Relaxed surfaces of Mn3Ga3La2Ni4 (P6/mmm)

Miller indices refer to the conventional cell with roughly a = 5.3 Å, c = 8.2 Å. A slab's termination, or an adsorbate's site, needn't be the most stable one. Unless it was free, the lattice is the bulk crystal's, which may come from another functional.

A (10-10) slab (18 Ga, 12 La, 18 Mn and 24 Ni atoms), relaxed in r2SCAN with the first 24 atoms held:
72
Lattice="9.7178 0 0 -3.8554 8.9203 0 0 0 27.976" pbc="T T F"
Ni 3.125 1.083 12.432
Ni -0.245 3.298 12.432
Ni 6.056 5.543 12.432
Ni 2.686 7.758 12.432
Ga 5.567 1.077 13.22
Mn 2.161 3.288 13.217
Ga 7.037 3.314 13.234
Ga -1.22 5.537 13.22
Mn 5.092 7.748 13.217
Ga 0.25 7.774 13.234
Mn 0.727 1.106 13.28
Mn 3.658 5.566 13.28
Ni 7.998 1.054 13.975
Ni 4.581 3.299 13.975
Ni 1.211 5.514 13.975
Ni -2.206 7.76 13.975
La 3.19 1.044 15.544
Ga 6.294 2.184 15.526
La -0.307 3.342 15.544
Mn 2.906 4.421 15.505
La 6.121 5.504 15.544
Ga -0.493 6.644 15.526
La 2.624 7.802 15.544
Mn 5.837 8.881 15.505
Ni 7.926 1.132 8.418
Ni 4.681 3.264 8.418
Ni 1.139 5.592 8.418
Ni -2.106 7.725 8.418
Ga 5.547 1.047 8.456
Mn 0.705 1.072 8.469
Mn 2.194 3.338 8.516
Ga 7.063 3.353 8.455
Ga -1.239 5.507 8.456
Mn 3.636 5.533 8.469
Ga 0.276 7.813 8.455
Mn 5.125 7.798 8.516
Ni 3.152 1.078 9.069
Ni -0.261 3.321 9.069
Ni 6.083 5.539 9.069
Ni 2.671 7.781 9.069
Mn 1.444 2.198 10.818
Mn 4.375 6.658 10.818
Ga 7.768 4.427 10.886
Ga 0.982 8.887 10.886
La 7.978 1.111 10.98
La 4.641 3.304 10.98
La 1.192 5.571 10.98
La -2.145 7.764 10.98
Ni 7.984 1.053 17.052
Ni 4.586 3.287 17.052
Ni 1.198 5.513 17.052
Ni -2.201 7.747 17.052
Mn 0.659 1.003 17.844
Mn 3.59 5.463 17.844
Ga 5.551 1.053 17.86
Mn 2.189 3.331 17.902
Ga 7.023 3.292 17.851
Ga -1.235 5.513 17.86
Ga 0.236 7.752 17.851
Mn 5.121 7.791 17.902
Ni 3.086 1.056 18.51
Ni -0.255 3.251 18.51
Ni 6.017 5.516 18.51
Ni 2.676 7.712 18.51
La 7.876 1.126 20.039
Mn 1.416 2.154 20.011
La 4.695 3.216 20.039
La 1.089 5.586 20.039
Mn 4.347 6.615 20.011
La -2.091 7.676 20.039
Ga 7.752 4.403 20.152
Ga 0.966 8.863 20.152

A (10-10) slab (18 Ga, 12 La, 18 Mn and 24 Ni atoms), relaxed in r2SCAN with the first 24 atoms held:
72
Lattice="9.7178 0 0 -3.8554 8.9203 0 0 0 27.9453" pbc="T T F"
Mn 1.45 2.206 12.432
Mn 4.381 6.666 12.432
La 7.955 1.127 12.471
La 4.665 3.289 12.471
Ga 7.769 4.429 12.453
La 1.168 5.587 12.471
La -2.121 7.749 12.471
Ga 0.983 8.889 12.453
Ni 3.125 1.083 13.97
Ni -0.245 3.298 13.97
Ni 6.056 5.543 13.97
Ni 2.686 7.758 13.97
Mn 0.727 1.106 14.819
Ga 5.567 1.077 14.758
Mn 2.161 3.288 14.755
Ga 7.037 3.314 14.773
Ga -1.22 5.537 14.758
Mn 3.658 5.566 14.819
Mn 5.092 7.748 14.755
Ga 0.25 7.774 14.773
Ni 7.998 1.054 15.514
Ni 4.581 3.299 15.514
Ni 1.211 5.514 15.514
Ni -2.206 7.76 15.514
Ga 6.314 2.214 7.819
Ga -0.473 6.674 7.819
Mn 2.93 4.459 7.922
Mn 5.861 8.919 7.922
La 3.24 1.06 7.954
La -0.313 3.394 7.954
La 6.171 5.52 7.954
La 2.618 7.855 7.954
Ni 8.031 1.066 9.432
Ni 4.578 3.335 9.432
Ni 1.245 5.526 9.432
Ni -2.208 7.795 9.432
Ga 5.583 1.102 10.139
Ga 7.039 3.318 10.131
Ga -1.203 5.562 10.139
Ga 0.253 7.778 10.131
Mn 0.727 1.106 10.157
Mn 2.191 3.334 10.193
Mn 3.658 5.566 10.157
Mn 5.122 7.794 10.193
Ni 3.139 1.096 10.874
Ni -0.239 3.316 10.874
Ni 6.07 5.556 10.874
Ni 2.692 7.776 10.874
La 3.178 1.053 17.03
La -0.295 3.335 17.03
La 6.11 5.513 17.03
La 2.637 7.795 17.03
Ga 6.297 2.188 17.092
Mn 2.912 4.432 17.118
Ga -0.49 6.649 17.092
Mn 5.844 8.892 17.118
Ni 7.941 1.078 18.812
Ni 4.626 3.257 18.812
Ni 1.154 5.538 18.812
Ni -2.161 7.717 18.812
Mn 0.677 1.031 19.476
Ga 5.577 1.093 19.538
Ga 6.998 3.255 19.532
Mn 3.609 5.491 19.476
Ga -1.209 5.553 19.538
Ga 0.212 7.715 19.532
Ni 3.168 1.025 19.579
Ni -0.316 3.314 19.579
Mn 2.183 3.321 19.592
Ni 6.099 5.485 19.579
Ni 2.615 7.774 19.579
Mn 5.114 7.781 19.592

A (10-11) slab (12 Ga, 8 La, 12 Mn and 16 Ni atoms, net moment 1.2 μB), relaxed in r2SCAN with the first 22 atoms held:
48
Lattice="5.3191 0 0 -2.6596 9.3468 0 0 0 31.0333" pbc="T T F"
Mn 2.727 4.582 12.188
Ga -1.332 9.255 12.188
Ga 1.328 9.255 12.187
Ni 2.638 7.1 12.535
La 0.019 2.764 13.223
Ni -0.021 7.858 13.865
Ga 2.674 1.054 14.198
Mn -1.346 5.718 14.183
Mn 1.314 5.736 14.213
Ni 2.638 3.596 14.531
La 2.679 8.69 15.172
Ni -0.021 4.354 15.861
Ga 1.328 2.199 16.208
Ga 3.987 2.199 16.209
Mn 0.067 6.872 16.208
Ni 2.638 0.044 16.556
La 2.679 5.055 17.244
Ni -0.021 0.802 17.885
Ga 0.015 3.344 18.218
Mn -1.346 8.027 18.234
Mn 1.314 8.009 18.203
Ni -0.021 5.887 18.552
Mn 0.051 2.325 8.116
Ga -1.361 6.925 8.133
Ga 1.364 6.917 8.133
Ni 2.683 9.085 8.253
Ni -0.023 4.989 8.793
La 2.68 0.478 9.132
Ni 2.654 5.461 9.688
Mn 1.344 3.398 10.131
Mn 3.984 3.422 10.205
Ga 2.675 7.99 10.3
Ni -0.05 1.251 10.388
La 0.024 6.374 11.187
Ni 2.656 2.03 11.796
La 2.684 1.615 19.189
Ni 2.619 6.657 19.886
Ga 1.328 4.503 20.238
Ga 3.975 4.516 20.243
Mn -2.558 9.192 20.164
Ni -0.033 2.359 20.622
La 0.016 7.287 21.313
Ni 2.634 2.989 21.804
Mn 1.304 0.897 22.234
Mn 3.959 0.9 22.247
Ni 2.637 8.008 22.175
Ga 2.659 5.548 22.321
La -0.007 3.743 23.054

A (11-20) slab (24 Ga, 16 La, 24 Mn and 32 Ni atoms), relaxed in r2SCAN with the first 48 atoms held:
96
Lattice="9.2545 0 0 0 16.242 0 0 0 25.032" pbc="T T F"
Mn 2.331 0 10.48
Mn 6.923 0 10.48
Ga 2.313 4.061 10.494
Ga 6.942 4.061 10.494
Mn 2.331 8.121 10.48
Mn 6.923 8.121 10.48
Ga 2.313 12.182 10.494
Ga 6.942 12.182 10.494
Ni 1.549 2.016 11.804
Ni 7.706 2.016 11.804
La 4.627 2.092 11.845
Ga 0 4.061 11.84
La 4.627 6.029 11.845
Ni 1.549 6.105 11.804
Ni 7.706 6.105 11.804
Ni 1.549 10.137 11.804
Ni 7.706 10.137 11.804
La 4.627 10.213 11.845
Ga 0 12.182 11.84
La 4.627 14.15 11.845
Ni 1.549 14.226 11.804
Ni 7.706 14.226 11.804
Mn 0 0 11.893
Mn 0 8.121 11.893
Mn 2.296 0 13.139
Mn 6.959 0 13.139
Mn 2.296 8.121 13.139
Mn 6.959 8.121 13.139
Ga 2.314 4.061 13.153
Ga 6.94 4.061 13.153
Ga 2.314 12.182 13.153
Ga 6.94 12.182 13.153
Ni 3.079 2.016 14.464
Ni 6.176 2.016 14.464
La 0 2.092 14.504
Ga 4.627 4.061 14.5
La 0 6.029 14.504
Ni 3.079 6.105 14.464
Ni 6.176 6.105 14.464
Ni 3.079 10.137 14.464
Ni 6.176 10.137 14.464
La 0 10.213 14.504
Ga 4.627 12.182 14.5
La 0 14.15 14.504
Ni 3.079 14.226 14.464
Ni 6.176 14.226 14.464
Mn 4.627 0 14.552
Mn 4.627 8.121 14.552
Mn 2.386 0 7.867
Mn 6.869 0 7.867
Ga 2.272 4.061 7.908
Ga 6.982 4.061 7.908
Mn 2.386 8.121 7.867
Mn 6.869 8.121 7.867
Ga 2.272 12.182 7.908
Ga 6.982 12.182 7.908
Ga 4.627 4.061 8.99
Ga 4.627 12.182 8.99
Ni 3.2 2.034 9.124
Ni 6.055 2.034 9.124
Ni 3.2 6.087 9.124
Ni 6.055 6.087 9.124
Ni 3.2 10.155 9.124
Ni 6.055 10.155 9.124
Ni 3.2 14.208 9.124
Ni 6.055 14.208 9.124
La 0 2.094 9.167
La 0 6.027 9.167
La 0 10.215 9.167
La 0 14.148 9.167
Mn 4.627 0 9.334
Mn 4.627 8.121 9.334
Mn 2.363 0 15.845
Mn 6.892 0 15.845
Mn 2.363 8.121 15.845
Mn 6.892 8.121 15.845
Ga 2.408 4.061 15.92
Ga 6.847 4.061 15.92
Ga 2.408 12.182 15.92
Ga 6.847 12.182 15.92
Ni 1.364 2.069 16.794
Ni 7.891 2.069 16.794
Ni 1.364 6.052 16.794
Ni 7.891 6.052 16.794
Ni 1.364 10.19 16.794
Ni 7.891 10.19 16.794
Ni 1.364 14.173 16.794
Ni 7.891 14.173 16.794
La 4.627 2.069 17.022
La 4.627 6.052 17.022
La 4.627 10.19 17.022
La 4.627 14.173 17.022
Ga 0 4.061 17.254
Ga 0 12.182 17.254
Mn 0 0 17.363
Mn 0 8.121 17.363

A (0001) slab (12 Ga, 8 La, 12 Mn and 16 Ni atoms), relaxed in r2SCAN with the first 24 atoms held:
48
Lattice="5.3191 0 0 0 9.2545 0 0 0 29.9136" pbc="T T F"
Ni 2.638 1.549 11.928
Ni 5.298 3.079 11.928
Ni 5.298 6.176 11.928
Ni 2.638 7.706 11.928
La 0.019 0 12.004
La 2.679 4.627 12.004
Ga 2.674 0 13.973
Ga 1.328 2.313 13.973
Ga 3.987 2.314 13.973
Ga 0.015 4.627 13.973
Ga 1.328 6.942 13.973
Ga 3.987 6.94 13.973
La 0.019 0 15.941
La 2.679 4.627 15.941
Ni 2.638 1.549 16.017
Ni 5.298 3.079 16.017
Ni 5.298 6.176 16.017
Ni 2.638 7.706 16.017
Mn 2.727 0 18.033
Mn 1.314 2.331 18.033
Mn 3.973 2.296 18.033
Mn 0.067 4.627 18.033
Mn 1.314 6.923 18.033
Mn 3.973 6.959 18.033
La 0.021 0 7.693
La 2.68 4.627 7.693
Ni 2.608 1.58 8.033
Ni 5.268 3.048 8.033
Ni 5.268 6.207 8.033
Ni 2.608 7.675 8.033
Mn 2.737 0 9.898
Mn 1.304 2.317 9.924
Mn 3.963 2.31 9.924
Mn 0.078 4.627 9.898
Mn 1.304 6.937 9.924
Mn 3.963 6.945 9.924
Ni 2.638 1.533 20.018
Ni 5.298 3.095 20.018
Ni 5.298 6.16 20.018
Ni 2.638 7.722 20.018
La 0.014 0 20.302
La 2.674 4.627 20.302
Ga 2.675 0 22.086
Ga 1.337 2.315 22.085
Ga 3.996 2.312 22.085
Ga 0.015 4.627 22.086
Ga 1.337 6.94 22.085
Ga 3.996 6.942 22.085
